Relaxed structures from a DFT study of a Si dangling bond (backed by three Si, a centre of the Pb family) near the interface of SiO2 on Si(110)

They can include metastable forms and reference structures, such as a clean host or a free molecule. Learned potentials proposed many of the starting structures, and made any amorphous part.

A reaction's end (H7O73Si152, net moment 1 μB), relaxed in r2SCAN:
232
Lattice="10.8886 0 0 0 11.5491 0 -0.1241 0.8352 31.0585" pbc="T T T"
Si 1.418 4.057 0.521
Si 1.484 0.259 0.624
Si 7.925 2.166 0.627
H 3.973 4.57 0.562
Si 3.084 5.814 0.588
Si 7.958 6.088 0.644
Si 1.501 7.795 0.726
Si 2.739 9.813 0.729
Si 6.63 0.214 0.831
Si 2.859 2.176 0.758
Si 8.078 9.928 0.83
Si 6.678 4.141 0.87
Si 6.702 8.045 0.892
Si 9.489 2.179 2.443
Si 0.015 0.284 2.51
Si 10.873 4.109 2.452
Si 9.497 6.038 2.469
Si 0.008 7.925 2.566
Si 9.56 9.894 2.63
Si 4.086 6.098 2.742
Si 4.001 9.909 2.712
Si 5.339 0.285 2.757
Si 4.03 2.241 2.776
Si 5.393 4.152 2.8
Si 5.398 8.03 2.808
Si 1.294 0.286 4.52
Si 8.179 2.185 4.462
Si 1.28 4.132 4.473
Si 8.173 6.039 4.475
Si 6.807 0.269 4.576
Si 2.633 2.213 4.62
Si 6.832 4.11 4.61
Si 2.642 6.057 4.571
Si 1.29 7.971 4.554
Si 6.832 7.975 4.629
Si 2.634 9.902 4.592
Si 8.185 9.9 4.561
Si 9.496 2.197 6.426
Si 10.845 4.129 6.428
Si 9.49 6.052 6.439
Si 5.417 0.275 6.483
Si 10.853 0.278 6.466
Si 4.051 2.204 6.497
Si 5.427 4.121 6.498
Si 4.052 6.041 6.47
Si 5.416 7.971 6.508
Si 10.842 7.974 6.487
Si 4.048 9.899 6.484
Si 9.499 9.906 6.502
Si 1.338 0.274 8.387
Si 6.764 0.276 8.409
Si 2.694 2.202 8.412
Si 8.128 2.2 8.358
Si 1.329 4.124 8.36
Si 6.769 4.124 8.42
Si 2.696 6.045 8.395
Si 8.123 6.052 8.369
Si 1.337 7.97 8.4
Si 6.762 7.974 8.433
Si 2.697 9.897 8.415
Si 8.121 9.9 8.409
Si 4.045 2.2 10.337
Si 9.494 2.196 10.281
Si -0.038 4.127 10.284
Si 5.408 4.125 10.338
Si 4.049 6.05 10.323
Si 9.492 6.053 10.288
Si -0.027 7.973 10.326
Si 9.499 9.895 10.318
Si -0.032 11.821 10.308
Si 5.405 11.823 10.331
Si 5.409 7.975 10.36
Si 4.048 9.897 10.35
Si 2.668 2.199 12.243
Si 8.13 2.195 12.205
Si 1.318 4.132 12.215
Si 6.776 4.126 12.249
Si 2.685 6.053 12.237
Si 8.135 6.054 12.217
Si 8.146 9.897 12.242
Si 1.319 11.816 12.243
Si 6.777 11.812 12.24
Si 1.323 7.977 12.267
Si 6.775 7.983 12.284
Si 2.687 9.9 12.279
Si 4.057 2.185 14.136
Si 9.507 2.193 14.107
Si -0.039 4.124 14.138
Si 4.069 6.069 14.142
Si 9.488 6.059 14.137
Si 5.399 4.114 14.162
Si -0.035 7.976 14.202
Si 5.405 7.994 14.215
Si 4.026 9.904 14.23
Si 9.486 9.892 14.178
Si -0.036 11.817 14.17
Si 5.407 11.823 14.155
Si 8.197 2.204 16.038
Si 1.442 4.107 15.974
Si 2.699 6.066 16.036
Si 8.063 6.051 16.006
Si 2.756 2.166 16.077
Si 6.768 4.096 16.07
Si 8.065 9.909 16.06
Si 1.311 11.85 16.11
Si 6.77 11.858 16.066
Si 1.285 7.968 16.168
Si 6.696 7.99 16.193
Si 2.655 9.898 16.181
Si 9.486 5.939 17.834
Si 9.619 2.334 17.941
Si 0.164 4.196 17.882
Si 4.1 2.181 18.023
Si 5.432 4.112 18.022
Si 4.012 5.991 17.973
Si 10.665 7.966 18.019
Si 9.405 9.966 17.961
Si -0.063 11.826 18.042
Si 5.439 11.797 18.006
Si 5.276 7.939 18.153
Si 3.977 9.972 18.164
O 8.565 2.759 19.142
H 3.195 2.186 19.212
O 8.577 5.511 19.154
O 0.992 4.342 19.319
O 3.07 5.971 19.322
O 6.407 11.703 19.336
O 6.346 4.137 19.404
O 8.525 10.098 19.356
O 0.851 11.615 19.397
O 3.115 10.277 19.55
O 6.098 7.661 19.575
Si 7.93 4.136 19.725
Si 1.89 5.352 20.226
Si 0.26 7.938 20.305
Si 7.416 10.845 20.258
Si 1.755 10.669 20.356
O 1.011 6.58 20.802
O 1.036 9.284 20.773
H 9.82 7.96 20.946
Si 6.118 8.164 21.106
O 6.655 9.691 21.101
O 8.249 4.103 21.284
O 8.063 11.896 21.3
O 2.508 4.559 21.477
O 1.958 11.486 21.724
O 4.638 8.187 21.779
O 7 7.177 22.063
O 3.081 2.139 22.354
O 4.957 3.997 22.389
Si 3.357 3.721 22.538
Si 8.724 4.582 22.731
Si 7.689 0.829 22.798
O 6.594 2.009 22.826
O 9.203 6.136 22.782
Si 2.087 1.004 22.927
O 9.97 3.703 23.23
Si 8.127 7.259 23.244
O 0.709 1.686 23.434
Si 6.08 3.417 23.418
Si 4.476 8.328 23.386
O 8.453 8.854 23.371
O 9.032 1.26 23.556
O 7.378 4.367 23.632
O 7.018 11.147 23.57
O 3.255 9.302 23.748
Si 10.205 2.279 23.964
O 4.134 6.867 24.015
O 5.871 8.884 24.011
O 2.932 4.072 24.072
Si 7.276 9.684 24.157
O 2.715 11.804 24.22
H 0.404 9.218 24.574
O 0.815 10.085 24.552
Si 2.41 10.291 24.714
O 7.865 6.869 24.818
O 5.33 3.279 24.86
Si 3.882 3.816 25.37
O 10.094 2.529 25.569
Si 3.626 6.721 25.551
O 2.019 6.968 25.633
O 7.713 9.871 25.702
O 10.309 7.181 25.94
O 9.085 4.903 26.124
O 4.01 5.254 26.121
Si 8.826 6.5 26.074
H 6.985 0.709 26.3
O 3.218 2.708 26.328
O 2.871 10.068 26.254
O 4.375 7.887 26.375
Si 9.439 3.445 26.731
Si 0.833 7.02 26.726
O 5.368 10.383 26.682
Si 6.899 10.86 26.715
Si 4.148 9.383 26.967
O 8.093 2.832 27.403
O 8.132 7.058 27.42
O 1.357 1.26 27.6
O 0.891 5.708 27.643
Si 2.623 2.252 27.748
O 1.083 8.257 27.724
O 10.454 3.554 27.989
O 7.494 10.684 28.213
O 9.859 11.92 28.338
O 3.735 1.456 28.619
O 2.138 3.58 28.552
Si 0.765 4.432 28.602
O 4.041 9.165 28.558
O 9.735 9.319 28.584
O 7.316 4.988 28.689
Si 7.415 3.391 28.768
Si 7.398 6.586 28.776
Si 0.529 12.057 28.765
O 5.9 2.852 28.862
O 5.909 7.224 28.861
Si 0.42 9.108 28.908
Si 8.94 10.695 28.899
O 1.132 10.562 28.969
Si 4.781 8.151 29.577
Si 4.79 2.038 29.696
O 8.28 2.961 30.085
O 0.471 4.858 30.139
O 8.283 6.985 30.091
O 0.633 1.268 30.197
O 3.6 7.281 30.247
O 0.571 8.408 30.359
O 5.537 0.879 30.541
O 8.832 10.849 30.497
H 3.549 10.684 30.641
O 3.972 2.994 30.713
O 5.539 9.045 30.683
H 5.644 5.016 30.754

A reaction's end (H7O73Si152, net moment 1 μB), relaxed in r2SCAN:
232
Lattice="10.8886 0 0 0 11.5491 0 -0.1241 0.8352 31.0585" pbc="T T T"
Si 1.535 4.118 0.522
Si 1.515 0.326 0.597
Si 7.936 2.154 0.616
Si 7.959 6.086 0.628
Si 2.92 2.216 0.748
Si 2.882 6.068 0.693
Si 1.44 7.908 0.678
Si 2.73 9.875 0.701
Si 6.633 0.207 0.84
Si 8.09 9.934 0.814
Si 6.731 4.126 0.903
Si 6.7 8.052 0.859
Si 9.514 2.204 2.424
Si 0.036 4.124 2.422
Si 9.52 6.045 2.446
Si 0.036 0.308 2.489
Si 0.002 7.962 2.557
Si 9.563 9.92 2.623
Si 4.073 6.05 2.711
Si 4.002 9.888 2.689
Si 5.354 0.255 2.769
Si 4.05 2.207 2.78
Si 5.393 4.121 2.768
Si 5.392 7.997 2.775
Si 8.19 2.202 4.44
Si 1.306 0.286 4.506
Si 1.289 4.132 4.469
Si 8.19 6.043 4.452
Si 1.306 7.969 4.535
Si 6.825 0.277 4.58
Si 2.642 2.212 4.615
Si 6.835 4.124 4.59
Si 2.658 6.047 4.567
Si 6.837 7.976 4.598
Si 2.647 9.9 4.579
Si 8.19 9.906 4.553
Si 9.501 2.2 6.412
Si 10.852 4.129 6.421
Si 9.498 6.053 6.424
Si 5.43 0.281 6.48
Si 10.859 0.279 6.45
Si 4.062 2.208 6.492
Si 5.438 4.126 6.49
Si 4.064 6.045 6.465
Si 5.431 7.973 6.491
Si 10.858 7.971 6.472
Si 4.063 9.902 6.47
Si 9.511 9.901 6.49
Si 1.347 0.277 8.375
Si 6.777 0.278 8.405
Si 2.704 2.204 8.405
Si 8.14 2.202 8.35
Si 1.339 4.127 8.352
Si 6.781 4.126 8.412
Si 2.708 6.048 8.388
Si 8.136 6.054 8.358
Si 1.348 7.972 8.389
Si 6.774 7.976 8.421
Si 2.709 9.9 8.402
Si 8.136 9.9 8.401
Si 4.057 2.201 10.33
Si 9.506 2.198 10.273
Si -0.026 4.129 10.277
Si 5.42 4.126 10.332
Si 4.061 6.051 10.317
Si 9.504 6.056 10.278
Si -0.014 7.975 10.317
Si 4.058 9.899 10.341
Si 9.511 9.896 10.311
Si -0.02 11.822 10.3
Si 5.417 11.824 10.326
Si 5.421 7.977 10.351
Si 2.68 2.199 12.237
Si 8.143 2.195 12.199
Si 1.33 4.133 12.208
Si 6.789 4.127 12.243
Si 2.699 6.054 12.233
Si 8.147 6.056 12.207
Si 8.159 9.897 12.238
Si 1.33 11.816 12.238
Si 6.789 11.812 12.236
Si 1.336 7.977 12.26
Si 6.786 7.985 12.277
Si 2.699 9.9 12.273
Si 4.069 2.183 14.132
Si 9.52 2.192 14.103
Si -0.027 4.123 14.13
Si 4.083 6.068 14.14
Si 9.5 6.06 14.128
Si 5.412 4.112 14.158
Si -0.02 7.976 14.197
Si 5.417 7.994 14.212
Si 4.038 9.904 14.226
Si 9.499 9.891 14.175
Si -0.022 11.815 14.17
Si 5.419 11.821 14.151
Si 8.208 2.198 16.035
Si 1.457 4.105 15.962
Si 2.715 6.064 16.036
Si 8.072 6.051 15.994
Si 2.771 2.163 16.075
Si 6.782 4.093 16.067
Si 8.078 9.905 16.059
Si 1.324 11.847 16.113
Si 6.781 11.853 16.064
Si 1.302 7.967 16.164
Si 6.705 7.987 16.196
Si 2.671 9.898 16.182
Si 9.499 5.936 17.816
Si 9.63 2.326 17.937
Si 0.17 4.189 17.861
Si 4.117 2.18 18.022
Si 5.452 4.109 18.024
Si 4.026 5.983 17.977
Si 10.681 7.958 18.013
Si 9.419 9.959 17.962
Si -0.049 11.819 18.049
Si 5.457 11.796 18.011
Si 5.283 7.937 18.163
Si 3.99 9.973 18.17
O 8.586 2.761 19.145
O 8.588 5.515 19.135
H 3.211 2.187 19.21
O 0.995 4.331 19.299
O 3.086 5.946 19.328
O 6.434 11.71 19.337
O 6.366 4.134 19.407
O 8.536 10.085 19.356
O 0.857 11.605 19.411
O 6.095 7.666 19.593
O 3.126 10.282 19.555
Si 7.952 4.141 19.721
Si 1.894 5.325 20.217
Si 0.273 7.916 20.3
Si 7.436 10.845 20.26
Si 1.762 10.655 20.365
O 1.02 6.555 20.798
O 1.054 9.26 20.765
H 9.834 7.942 20.943
Si 6.107 8.184 21.119
O 6.663 9.703 21.106
O 8.29 4.128 21.276
O 8.1 11.884 21.305
O 2.493 4.502 21.459
O 1.953 11.451 21.747
O 4.622 8.229 21.779
O 6.973 7.201 22.096
O 3.105 2.088 22.364
O 4.949 3.981 22.361
Si 3.355 3.678 22.52
Si 8.73 4.602 22.736
Si 7.708 0.835 22.793
O 6.615 2.017 22.78
O 9.186 6.164 22.808
Si 2.087 0.975 22.946
O 9.973 3.724 23.25
Si 8.096 7.272 23.281
O 0.715 1.694 23.421
Si 6.084 3.413 23.384
Si 4.441 8.347 23.386
O 8.413 8.866 23.444
O 9.037 1.28 23.569
O 7.368 4.377 23.608
O 7.02 11.171 23.576
O 3.196 9.284 23.763
Si 10.22 2.292 23.97
O 4.12 6.87 23.99
O 5.815 8.932 24.031
O 2.925 4.032 24.052
Si 7.227 9.715 24.197
O 2.683 11.778 24.26
H 0.357 9.214 24.631
O 0.777 10.076 24.617
O 5.337 3.257 24.825
O 7.824 6.853 24.845
Si 2.376 10.264 24.76
Si 3.89 3.787 25.34
Si 3.61 6.702 25.521
O 10.14 2.531 25.579
O 2.007 6.971 25.618
O 7.596 9.917 25.758
O 10.296 7.161 25.909
O 9.086 4.881 26.105
O 4.002 5.232 26.069
Si 8.818 6.475 26.071
H 6.701 0.709 26.292
O 3.261 2.687 26.325
O 2.852 10.009 26.293
O 4.37 7.838 26.373
Si 9.466 3.44 26.737
Si 0.815 7.021 26.707
Si 6.774 10.884 26.785
O 5.301 10.283 26.951
Si 4.07 9.273 27.065
O 8.122 2.814 27.397
O 8.157 7.016 27.437
O 1.372 1.273 27.565
O 0.907 5.716 27.629
Si 2.64 2.255 27.741
O 1.019 8.268 27.7
O 10.454 3.588 28.014
O 7.474 10.846 28.243
O 9.86 12.005 28.34
H 4.436 5.099 28.369
O 2.14 3.577 28.533
O 9.686 9.401 28.503
O 3.727 1.465 28.647
Si 0.788 4.453 28.608
O 3.859 8.904 28.631
O 7.307 4.95 28.718
Si 0.538 12.099 28.743
O 5.953 2.765 28.847
Si 7.447 3.352 28.769
Si 7.424 6.549 28.792
O 5.949 7.213 28.878
Si 0.359 9.156 28.86
O 1.111 10.591 28.919
Si 8.932 10.785 28.886
H 4.29 5.004 29.087
Si 4.782 8.035 29.647
Si 4.809 2.036 29.704
O 8.318 2.93 30.085
O 0.563 4.902 30.146
O 8.326 6.953 30.09
O 0.667 1.315 30.168
O 0.475 8.495 30.328
O 3.813 7.033 30.477
O 8.862 10.877 30.494
O 5.505 0.868 30.578
O 5.527 9.058 30.65
H 3.54 10.698 30.612
O 4.043 3.056 30.706

A reaction's end (H7O73Si152, net moment 1 μB), relaxed in r2SCAN:
232
Lattice="10.8886 0 0 0 11.5491 0 -0.1241 0.8352 31.0585" pbc="T T T"
Si 1.534 4.107 0.525
Si 1.501 0.319 0.607
Si 7.928 2.165 0.62
Si 7.963 6.082 0.638
Si 2.874 6.061 0.686
Si 1.436 7.904 0.68
Si 2.725 9.873 0.705
Si 6.636 0.209 0.831
Si 2.909 2.201 0.76
Si 6.669 4.137 0.845
Si 8.083 9.931 0.811
Si 6.7 8.044 0.86
Si 9.506 2.206 2.428
Si 0.037 4.12 2.427
Si 9.522 6.042 2.449
Si 0.018 0.304 2.49
Si -0.004 7.961 2.557
Si 9.55 9.915 2.624
Si 4.075 6.045 2.703
Si 3.999 9.887 2.691
Si 5.352 0.254 2.761
Si 4.052 2.209 2.785
Si 5.401 4.121 2.781
Si 5.389 7.997 2.774
Si 8.189 2.199 4.447
Si 1.298 0.285 4.504
Si 1.29 4.13 4.471
Si 8.191 6.044 4.456
Si 1.302 7.967 4.534
Si 6.82 0.275 4.575
Si 2.64 2.209 4.616
Si 6.838 4.123 4.595
Si 2.657 6.046 4.56
Si 6.833 7.974 4.599
Si 2.64 9.901 4.577
Si 8.184 9.904 4.556
Si 9.501 2.198 6.416
Si 10.852 4.128 6.423
Si 9.499 6.052 6.427
Si 5.427 0.279 6.478
Si 10.858 0.277 6.452
Si 4.06 2.206 6.492
Si 5.435 4.125 6.488
Si 4.061 6.045 6.461
Si 5.428 7.972 6.49
Si 10.857 7.971 6.472
Si 4.058 9.901 6.469
Si 9.508 9.9 6.49
Si 1.346 0.275 8.376
Si 6.775 0.276 8.403
Si 2.703 2.203 8.407
Si 8.137 2.2 8.351
Si 1.338 4.126 8.353
Si 6.779 4.125 8.41
Si 2.707 6.048 8.386
Si 8.134 6.053 8.359
Si 1.347 7.972 8.389
Si 6.771 7.975 8.421
Si 2.708 9.899 8.403
Si 8.134 9.899 8.401
Si 4.056 2.2 10.331
Si 9.505 2.197 10.274
Si -0.028 4.128 10.277
Si 5.418 4.125 10.331
Si 4.06 6.051 10.316
Si 9.502 6.055 10.279
Si -0.015 7.974 10.317
Si 4.057 9.898 10.341
Si 9.51 9.896 10.311
Si -0.021 11.822 10.301
Si 5.416 11.823 10.325
Si 5.42 7.976 10.351
Si 2.679 2.199 12.238
Si 8.142 2.195 12.2
Si 1.329 4.133 12.208
Si 6.788 4.127 12.243
Si 2.698 6.053 12.232
Si 8.146 6.055 12.208
Si 8.158 9.896 12.238
Si 1.329 11.816 12.238
Si 6.788 11.812 12.235
Si 1.335 7.977 12.26
Si 6.785 7.984 12.278
Si 2.698 9.9 12.272
Si 4.069 2.183 14.132
Si 9.519 2.192 14.103
Si -0.027 4.124 14.131
Si 4.082 6.068 14.139
Si 9.499 6.06 14.128
Si 5.411 4.113 14.158
Si -0.021 7.976 14.197
Si 5.417 7.994 14.212
Si 4.037 9.904 14.225
Si 9.498 9.891 14.175
Si -0.023 11.816 14.169
Si 5.419 11.822 14.151
Si 8.208 2.199 16.035
Si 1.456 4.105 15.964
Si 2.715 6.065 16.036
Si 8.072 6.052 15.995
Si 2.769 2.164 16.075
Si 6.782 4.094 16.066
Si 8.078 9.905 16.06
Si 1.322 11.848 16.112
Si 6.782 11.854 16.064
Si 1.3 7.967 16.164
Si 6.705 7.988 16.196
Si 2.671 9.898 16.181
Si 9.499 5.938 17.818
Si 9.63 2.328 17.937
Si 0.17 4.191 17.864
Si 4.117 2.18 18.022
Si 5.451 4.11 18.023
Si 4.026 5.985 17.976
Si 10.681 7.96 18.015
Si 9.417 9.96 17.963
Si -0.05 11.82 18.049
Si 5.457 11.797 18.009
Si 5.284 7.937 18.162
Si 3.99 9.974 18.168
O 8.584 2.761 19.143
O 8.587 5.516 19.136
H 3.21 2.186 19.21
O 0.996 4.333 19.302
O 3.085 5.949 19.326
O 6.431 11.71 19.336
O 6.365 4.135 19.406
O 8.533 10.086 19.357
O 0.857 11.607 19.409
O 6.094 7.666 19.593
O 3.128 10.284 19.554
Si 7.951 4.141 19.72
Si 1.896 5.329 20.218
Si 0.275 7.921 20.303
Si 7.433 10.845 20.261
Si 1.765 10.659 20.364
O 1.023 6.559 20.8
O 1.057 9.265 20.767
H 9.837 7.948 20.947
Si 6.108 8.182 21.12
O 6.659 9.703 21.107
O 8.289 4.127 21.276
O 8.095 11.886 21.305
O 2.498 4.508 21.46
O 1.958 11.461 21.743
O 4.623 8.22 21.784
O 6.979 7.2 22.093
O 3.109 2.098 22.373
O 4.956 3.986 22.363
Si 3.361 3.688 22.524
Si 8.735 4.602 22.733
Si 7.708 0.836 22.795
O 6.615 2.018 22.787
O 9.192 6.164 22.803
Si 2.091 0.98 22.946
O 9.978 3.725 23.246
Si 8.102 7.272 23.278
O 0.718 1.695 23.423
Si 6.089 3.417 23.388
Si 4.445 8.34 23.39
O 8.418 8.866 23.44
O 9.04 1.281 23.565
O 7.376 4.378 23.609
O 7.023 11.17 23.577
O 3.2 9.28 23.763
Si 10.222 2.294 23.968
O 4.126 6.865 24
O 5.82 8.929 24.03
O 2.935 4.051 24.054
Si 7.231 9.713 24.195
O 2.687 11.776 24.256
H 0.358 9.213 24.625
O 0.779 10.075 24.609
O 5.343 3.269 24.83
O 7.831 6.852 24.842
Si 2.378 10.263 24.755
Si 3.895 3.796 25.345
Si 3.615 6.702 25.533
O 10.138 2.536 25.577
O 2.012 6.971 25.626
O 7.602 9.914 25.756
O 10.298 7.162 25.914
O 9.085 4.886 26.121
O 4.003 5.234 26.092
Si 8.819 6.48 26.075
H 6.721 0.712 26.289
O 3.256 2.682 26.309
O 2.851 10.013 26.29
O 4.376 7.846 26.372
Si 9.468 3.44 26.74
Si 0.818 7.023 26.712
Si 6.782 10.886 26.78
O 5.303 10.296 26.936
Si 4.075 9.283 27.058
O 8.127 2.804 27.4
O 8.148 7.037 27.432
O 1.371 1.28 27.569
O 0.903 5.721 27.637
Si 2.646 2.255 27.73
O 1.025 8.273 27.702
O 10.467 3.579 28.011
O 7.475 10.841 28.241
O 9.861 12.006 28.343
O 2.162 3.587 28.519
O 9.689 9.402 28.501
O 3.74 1.457 28.623
Si 0.797 4.449 28.606
O 3.868 8.92 28.625
O 7.343 4.953 28.698
Si 0.538 12.103 28.746
O 5.936 2.805 28.848
Si 7.446 3.355 28.764
H 4.318 5.044 28.784
Si 7.418 6.552 28.782
O 5.924 7.178 28.868
Si 0.363 9.159 28.861
O 1.113 10.596 28.923
Si 8.933 10.783 28.886
Si 4.77 8.025 29.635
Si 4.807 2.03 29.692
O 8.304 2.928 30.086
O 0.567 4.886 30.146
O 8.305 6.964 30.089
O 0.667 1.318 30.171
O 0.474 8.496 30.328
O 3.774 7.034 30.446
O 8.862 10.872 30.494
O 5.53 0.867 30.551
O 5.527 9.028 30.648
H 3.536 10.703 30.617
O 4.015 3.011 30.707
H 5.583 5.033 30.77

A reaction's end (H7O73Si152, net moment 1 μB), relaxed in r2SCAN:
232
Lattice="10.8886 0 0 0 11.5491 0 -0.1241 0.8352 31.0585" pbc="T T T"
Si 1.535 4.118 0.523
Si 1.515 0.327 0.597
Si 7.936 2.154 0.616
Si 7.96 6.086 0.628
Si 2.92 2.216 0.748
Si 2.882 6.068 0.693
Si 1.439 7.908 0.678
Si 2.73 9.875 0.701
Si 6.633 0.207 0.84
Si 8.09 9.934 0.814
Si 6.731 4.127 0.903
Si 6.7 8.052 0.859
Si 9.514 2.204 2.424
Si 0.036 4.124 2.422
Si 9.52 6.045 2.446
Si 0.036 0.308 2.488
Si 0.002 7.962 2.557
Si 9.563 9.92 2.623
Si 4.073 6.05 2.711
Si 4.002 9.888 2.689
Si 5.354 0.255 2.769
Si 4.05 2.207 2.78
Si 5.393 4.121 2.768
Si 5.392 7.997 2.775
Si 8.19 2.202 4.44
Si 1.306 0.286 4.506
Si 1.289 4.131 4.469
Si 8.19 6.043 4.452
Si 1.306 7.969 4.535
Si 6.825 0.277 4.58
Si 2.642 2.212 4.615
Si 6.835 4.123 4.59
Si 2.658 6.047 4.567
Si 6.837 7.976 4.598
Si 2.647 9.9 4.579
Si 8.19 9.906 4.553
Si 9.501 2.2 6.412
Si 10.852 4.129 6.421
Si 9.498 6.052 6.424
Si 5.43 0.281 6.48
Si 10.859 0.279 6.45
Si 4.062 2.208 6.491
Si 5.438 4.126 6.489
Si 4.064 6.045 6.465
Si 5.432 7.973 6.491
Si 10.858 7.971 6.472
Si 4.063 9.901 6.47
Si 9.511 9.901 6.49
Si 1.347 0.276 8.375
Si 6.777 0.277 8.405
Si 2.704 2.204 8.405
Si 8.14 2.201 8.35
Si 1.339 4.126 8.352
Si 6.781 4.126 8.412
Si 2.708 6.048 8.388
Si 8.136 6.054 8.358
Si 1.348 7.972 8.389
Si 6.774 7.975 8.421
Si 2.709 9.899 8.402
Si 8.136 9.9 8.4
Si 4.057 2.201 10.33
Si 9.506 2.198 10.273
Si -0.026 4.129 10.277
Si 5.42 4.125 10.332
Si 4.061 6.051 10.317
Si 9.504 6.055 10.278
Si -0.014 7.974 10.317
Si 4.058 9.898 10.341
Si 9.511 9.896 10.311
Si -0.02 11.822 10.3
Si 5.417 11.824 10.326
Si 5.421 7.977 10.35
Si 2.681 2.199 12.237
Si 8.144 2.195 12.199
Si 1.331 4.133 12.207
Si 6.789 4.126 12.243
Si 2.699 6.053 12.233
Si 8.147 6.055 12.207
Si 8.159 9.896 12.237
Si 1.331 11.816 12.238
Si 6.79 11.812 12.235
Si 1.336 7.977 12.26
Si 6.786 7.984 12.277
Si 2.699 9.9 12.272
Si 4.07 2.182 14.132
Si 9.52 2.192 14.103
Si -0.026 4.123 14.13
Si 4.083 6.068 14.139
Si 9.5 6.06 14.127
Si 5.412 4.112 14.158
Si -0.02 7.976 14.197
Si 5.418 7.994 14.212
Si 4.038 9.903 14.225
Si 9.499 9.891 14.175
Si -0.022 11.815 14.169
Si 5.42 11.821 14.151
Si 8.208 2.198 16.034
Si 1.458 4.105 15.962
Si 2.716 6.064 16.036
Si 8.072 6.051 15.994
Si 2.771 2.163 16.075
Si 6.782 4.093 16.066
Si 8.079 9.905 16.059
Si 1.324 11.847 16.112
Si 6.782 11.853 16.064
Si 1.302 7.967 16.164
Si 6.705 7.987 16.196
Si 2.672 9.898 16.181
Si 9.499 5.937 17.815
Si 9.63 2.326 17.937
Si 0.17 4.189 17.861
Si 4.118 2.18 18.022
Si 5.453 4.109 18.023
Si 4.026 5.983 17.977
Si 10.681 7.959 18.012
Si 9.419 9.959 17.962
Si -0.049 11.819 18.049
Si 5.458 11.796 18.01
Si 5.283 7.937 18.163
Si 3.991 9.974 18.169
O 8.586 2.761 19.144
O 8.588 5.516 19.135
H 3.211 2.186 19.209
O 0.995 4.331 19.299
O 3.086 5.945 19.328
O 6.434 11.71 19.336
O 6.366 4.134 19.406
O 8.536 10.085 19.356
O 0.857 11.606 19.41
O 6.094 7.666 19.594
O 3.127 10.284 19.555
Si 7.953 4.141 19.72
Si 1.894 5.326 20.217
Si 0.273 7.917 20.3
Si 7.436 10.846 20.259
Si 1.763 10.655 20.364
O 1.021 6.555 20.797
O 1.056 9.26 20.764
H 9.834 7.942 20.943
Si 6.106 8.185 21.12
O 6.663 9.704 21.106
O 8.291 4.129 21.276
O 8.1 11.884 21.304
O 2.492 4.502 21.459
O 1.952 11.452 21.747
O 4.62 8.231 21.78
O 6.971 7.202 22.097
O 3.106 2.089 22.365
O 4.949 3.982 22.361
Si 3.355 3.679 22.52
Si 8.73 4.603 22.735
Si 7.708 0.836 22.793
O 6.615 2.018 22.778
O 9.185 6.165 22.808
Si 2.087 0.975 22.946
O 9.973 3.725 23.251
Si 8.095 7.273 23.281
O 0.715 1.696 23.419
Si 6.084 3.413 23.383
Si 4.439 8.349 23.386
O 8.411 8.867 23.444
O 9.037 1.281 23.568
O 7.368 4.378 23.607
O 7.02 11.172 23.576
O 3.194 9.284 23.763
Si 10.22 2.294 23.97
O 4.12 6.871 23.99
O 5.813 8.935 24.031
O 2.925 4.033 24.052
Si 7.225 9.716 24.197
O 2.68 11.778 24.261
H 0.354 9.214 24.637
O 0.775 10.076 24.619
O 5.337 3.257 24.824
O 7.824 6.854 24.845
Si 2.374 10.265 24.761
Si 3.89 3.787 25.339
Si 3.61 6.703 25.521
O 10.14 2.532 25.579
O 2.008 6.971 25.619
O 7.594 9.918 25.759
O 10.296 7.161 25.908
O 9.086 4.881 26.106
O 4.003 5.233 26.069
Si 8.818 6.476 26.071
H 6.698 0.71 26.292
O 3.262 2.688 26.325
O 2.852 10.009 26.294
O 4.371 7.839 26.373
Si 9.466 3.44 26.737
Si 0.815 7.02 26.708
Si 6.773 10.885 26.786
O 5.3 10.284 26.954
Si 4.069 9.273 27.066
O 8.122 2.813 27.397
O 8.157 7.017 27.438
O 1.373 1.272 27.564
O 0.906 5.716 27.63
Si 2.64 2.255 27.74
O 1.018 8.268 27.701
O 10.454 3.588 28.014
O 7.474 10.848 28.243
O 9.861 12.005 28.34
H 4.434 5.096 28.367
O 2.14 3.576 28.532
O 9.685 9.402 28.503
O 3.728 1.465 28.647
Si 0.788 4.452 28.608
O 3.858 8.903 28.631
O 7.308 4.951 28.718
Si 0.538 12.099 28.742
O 5.953 2.766 28.847
Si 7.447 3.352 28.77
Si 7.424 6.549 28.792
O 5.95 7.213 28.878
Si 0.358 9.156 28.86
O 1.111 10.591 28.919
Si 8.932 10.786 28.886
H 4.289 5.01 29.087
Si 4.782 8.035 29.647
Si 4.809 2.036 29.704
O 8.318 2.93 30.085
O 0.563 4.901 30.146
O 8.327 6.953 30.091
O 0.668 1.315 30.167
O 0.474 8.495 30.328
O 3.814 7.033 30.477
O 8.862 10.877 30.494
O 5.505 0.869 30.578
O 5.527 9.058 30.65
H 3.54 10.698 30.613
O 4.043 3.057 30.706
